Relaxed structures from a DFT study of a neutral Sb atom on Si's site in clean Si(001)-2×1

They can include metastable forms and reference structures, such as a clean host or a free molecule. Learned potentials proposed many of the starting structures, and made any amorphous part.

A slab (H32SbSi223, net moment 1 μB), relaxed in r2SCAN+rVV10 with the first 64 atoms held:
256
Lattice="15.3748 0 0 0 15.3748 0 0 0 32.5" pbc="T T F"
H 1.133 1.922 6
H 2.711 1.922 6
H 4.977 1.922 6
H 6.554 1.922 6
H 8.82 1.922 6
H 10.398 1.922 6
H 12.664 1.922 6
H 14.242 1.922 6
H 1.133 5.766 6
H 2.711 5.766 6
H 4.977 5.766 6
H 6.554 5.766 6
H 8.82 5.766 6
H 10.398 5.766 6
H 12.664 5.766 6
H 14.242 5.766 6
H 1.133 9.609 6
H 2.711 9.609 6
H 4.977 9.609 6
H 6.554 9.609 6
H 8.82 9.609 6
H 10.398 9.609 6
H 12.664 9.609 6
H 14.242 9.609 6
H 1.133 13.453 6
H 2.711 13.453 6
H 4.977 13.453 6
H 6.554 13.453 6
H 8.82 13.453 6
H 10.398 13.453 6
H 12.664 13.453 6
H 14.242 13.453 6
Si 0 1.922 6.968
Si 3.844 1.922 6.968
Si 7.687 1.922 6.968
Si 11.531 1.922 6.968
Si 0 5.766 6.968
Si 3.844 5.766 6.968
Si 7.687 5.766 6.968
Si 11.531 5.766 6.968
Si 0 9.609 6.968
Si 3.844 9.609 6.968
Si 7.687 9.609 6.968
Si 11.531 9.609 6.968
Si 0 13.453 6.968
Si 3.844 13.453 6.968
Si 7.687 13.453 6.968
Si 11.531 13.453 6.968
Si 0 0 8.327
Si 3.844 0 8.327
Si 7.687 0 8.327
Si 11.531 0 8.327
Si 0 3.844 8.327
Si 3.844 3.844 8.327
Si 7.687 3.844 8.327
Si 11.531 3.844 8.327
Si 0 7.687 8.327
Si 3.844 7.687 8.327
Si 7.687 7.687 8.327
Si 11.531 7.687 8.327
Si 0 11.531 8.327
Si 3.844 11.531 8.327
Si 7.687 11.531 8.327
Si 11.531 11.531 8.327
Si 1.921 0 9.683
Si 5.765 0 9.689
Si 9.61 0 9.682
Si 13.453 0 9.69
Si 1.922 3.842 9.684
Si 5.761 3.827 9.681
Si 9.614 3.827 9.674
Si 13.453 3.842 9.692
Si 1.922 7.687 9.685
Si 5.767 7.687 9.686
Si 9.607 7.687 9.679
Si 13.453 7.687 9.693
Si 1.922 11.533 9.684
Si 5.761 11.548 9.681
Si 9.614 11.548 9.674
Si 13.453 11.533 9.692
Si 1.92 1.92 11.042
Si 9.613 1.916 11.046
Si 1.917 5.764 11.04
Si 5.732 5.752 11.03
Si 9.642 5.752 11.017
Si 1.917 9.61 11.04
Si 5.732 9.623 11.03
Si 9.642 9.623 11.017
Si 1.92 13.455 11.042
Si 9.613 13.458 11.046
Si 5.762 1.916 11.06
Si 13.455 1.92 11.056
Si 13.457 5.765 11.055
Si 13.457 9.61 11.055
Si 5.762 13.459 11.06
Si 13.455 13.454 11.056
Si 7.695 5.606 12.306
Si 7.695 9.768 12.306
Si 0.008 1.92 12.412
Si 3.831 1.917 12.411
Si 7.696 1.901 12.409
Si 11.527 1.917 12.411
Si 0.008 5.763 12.415
Si 3.826 5.755 12.417
Si 11.532 5.756 12.418
Si 0.008 9.612 12.415
Si 3.826 9.62 12.417
Si 11.532 9.619 12.418
Si 0.008 13.454 12.412
Si 3.832 13.458 12.411
Si 7.696 13.473 12.409
Si 11.527 13.458 12.412
Si 0.016 0 13.774
Si 3.832 0 13.778
Si 7.704 0 13.785
Si 11.525 0 13.778
Si 0.009 3.841 13.775
Si 3.819 3.835 13.776
Si 7.697 3.798 13.794
Si 11.524 3.835 13.777
Si 0.017 7.687 13.772
Si 3.788 7.688 13.764
Sb 7.706 7.687 13.788
Si 11.568 7.688 13.766
Si 0.009 11.534 13.775
Si 3.819 11.54 13.776
Si 11.524 11.54 13.777
Si 7.697 11.576 13.794
Si 5.766 0 15.113
Si 13.46 0 15.112
Si 5.749 3.836 15.112
Si 13.454 3.84 15.115
Si 13.479 7.687 15.123
Si 5.749 11.539 15.112
Si 13.454 11.535 15.115
Si 1.924 0 15.165
Si 9.618 0 15.166
Si 1.913 3.84 15.168
Si 9.618 3.836 15.166
Si 1.905 7.687 15.176
Si 5.605 7.688 15.235
Si 1.913 11.534 15.168
Si 9.618 11.539 15.166
Si 9.782 7.687 15.291
Si 1.92 1.919 16.54
Si 5.763 1.918 16.468
Si 9.612 1.918 16.545
Si 13.455 1.919 16.465
Si 5.75 5.729 16.502
Si 1.918 5.76 16.541
Si 13.458 5.76 16.466
Si 1.918 9.615 16.542
Si 5.75 9.646 16.502
Si 13.458 9.615 16.466
Si 1.92 13.455 16.54
Si 5.763 13.457 16.469
Si 9.612 13.457 16.544
Si 13.455 13.456 16.465
Si 9.627 5.729 16.579
Si 9.627 9.646 16.579
Si 3.879 1.92 17.865
Si 7.648 1.922 17.862
Si 11.575 1.92 17.865
Si 15.336 1.921 17.864
Si 3.864 5.755 17.887
Si 7.649 5.767 17.877
Si 11.592 5.753 17.887
Si 15.336 5.762 17.868
Si 3.864 9.62 17.887
Si 7.649 9.608 17.877
Si 11.592 9.621 17.887
Si 15.336 9.613 17.868
Si 3.879 13.454 17.865
Si 7.649 13.453 17.862
Si 11.575 13.456 17.865
Si 15.336 13.455 17.864
Si 3.876 0 19.225
Si 7.609 0 19.223
Si 11.567 0 19.228
Si 15.296 0 19.225
Si 3.915 3.832 19.238
Si 7.655 3.838 19.229
Si 11.618 3.831 19.239
Si 15.341 3.839 19.228
Si 3.876 7.688 19.233
Si 7.609 7.688 19.236
Si 11.569 7.687 19.231
Si 15.297 7.687 19.223
Si 3.915 11.542 19.239
Si 7.654 11.536 19.23
Si 11.618 11.544 19.239
Si 15.341 11.536 19.227
Si 1.894 0 20.468
Si 9.583 0.001 20.466
Si 1.943 3.838 20.477
Si 9.638 3.842 20.47
Si 1.892 7.688 20.472
Si 9.587 7.688 20.471
Si 1.942 11.536 20.477
Si 9.638 11.532 20.47
Si 5.737 -0.001 20.696
Si 13.427 0.001 20.701
Si 5.793 3.844 20.701
Si 13.488 3.836 20.709
Si 5.735 7.689 20.705
Si 13.429 7.686 20.702
Si 5.793 11.531 20.702
Si 13.489 11.539 20.708
Si 1.92 1.917 21.805
Si 9.608 1.92 21.799
Si 1.92 5.764 21.8
Si 9.611 5.764 21.798
Si 1.918 9.611 21.801
Si 9.612 9.61 21.8
Si 1.919 13.457 21.804
Si 9.609 13.455 21.797
Si 5.767 1.92 22.097
Si 13.457 1.917 22.111
Si 5.767 5.765 22.103
Si 13.455 5.764 22.102
Si 5.766 9.61 22.106
Si 13.456 9.611 22.099
Si 5.766 13.454 22.1
Si 13.458 13.459 22.108
Si 0.115 1.811 23.346
Si 7.797 1.816 23.334
Si 3.736 2.027 23.335
Si 11.418 2.024 23.335
Si 3.732 5.664 23.334
Si 11.421 5.661 23.334
Si 0.112 5.866 23.337
Si 7.802 5.871 23.334
Si 0.11 9.506 23.338
Si 7.802 9.504 23.335
Si 3.73 9.714 23.335
Si 11.424 9.715 23.334
Si 3.733 13.348 23.334
Si 11.419 13.355 23.333
Si 0.115 13.564 23.345
Si 7.799 13.555 23.333
Si 2.869 0.001 24.076
Si 10.533 0.002 24.066
Si 0.992 3.841 24.069
Si 8.671 3.842 24.068
Si 2.848 7.689 24.066
Si 10.552 7.689 24.069
Si 0.982 11.532 24.073
Si 8.681 11.53 24.064
Si 0.651 0 24.799
Si 3.213 3.845 24.782
Si 10.891 3.844 24.781
Si 0.629 7.686 24.786
Si 8.332 7.686 24.784
Si 3.204 11.532 24.783
Si 10.901 11.534 24.78
Si 8.313 15.373 24.784
